Al3GaVO8 (Cm)

Al3GaVO8 was modelled from Ga4VO8 (C2/m; itself a constructed crystal) by replacing 75% of the Ga by Al in an ordered pattern.

We optimised the atoms and lattice with plane-wave HSE06, keeping the symmetry. For comparison we relaxed it with r2SCAN and the machine-learned potential MACE-MPA-0.

Computing times, on virtual CPUs of a shared AMD EPYC server
Method | k-points | One run
HSE06 | 4×4×4 | 2 min on 2 CPUs
r2SCAN | 10×10×10 | 3 min on 4 CPUs
HISS | 5×5×5 | 2.2 min on 4 CPUs
MACE-MPA-0 | n/a | under 1 s on 1 CPU
One run is the wall time to compute the 13-atom cell from scratch, at fixed geometry with those k-points, plus any analysis of its bands, orbitals and charges, which differs between methods. Semilocal runs correct the energies, forces and stresses of HSE06 and HISS for a coarse k-mesh, and a single run's time leaves them out.

The HSE06 k-mesh is coarse, which can put its gap about 0.1 eV off. Bulk Al3GaVO8 was computed with parallel spins. At its relaxed geometry under PBEsol, the lower of two antiparallel starts ends within 15 meV per magnetic atom, so the true order is left open.

The crystal is monoclinic, Cm (No. 8), with a = 11.892 Å, b = 2.955 Å, c = 9.238 Å, β = 124.6°. Its sites are O 2a (0.8939, 0, 0.311), 2a (0.1016, 0, 0.689), 2a (0.8348, 0, 0.786), 2a (0.1699, 0, 0.220), 2a (0.6422, 0, 0.450), 2a (0.3570, 0, 0.538), 2a (0.5569, 0, 0.918), 2a (0.4445, 0, 0.085); V 2a (0.0032, 0, 0.004); Al 2a (0.7631, 0, 0.366), 2a (0.5357, 0, 0.715), 2a (0.4603, 0, 0.284); Ga 2a (0.2368, 0, 0.635).

At 0 K, HSE06 finds no imaginary vibration at the zone centre. Its HSE06 energy of mixing from Ga4VO8 and Al4VO8 in the C2/m structure is +8 meV/atom.

Method | Band gap (eV) | Formation energy (eV/atom) | Spin moment per atom (μB) | Volume per atom (Å³)
HSE06 | 3.22 | −2.783 | 0.08 | 10.28
r2SCAN | 0.90 | −2.894 | 0.08 | 10.31
MACE-MPA-0 | n/a | n/a | n/a | 10.69

The hybrid HISS in a DFT program disagrees on the band gap, giving 4.59 eV. PBEsol+DMFT in the program w2dynamics has no result, as its self-consistent loop didn't settle.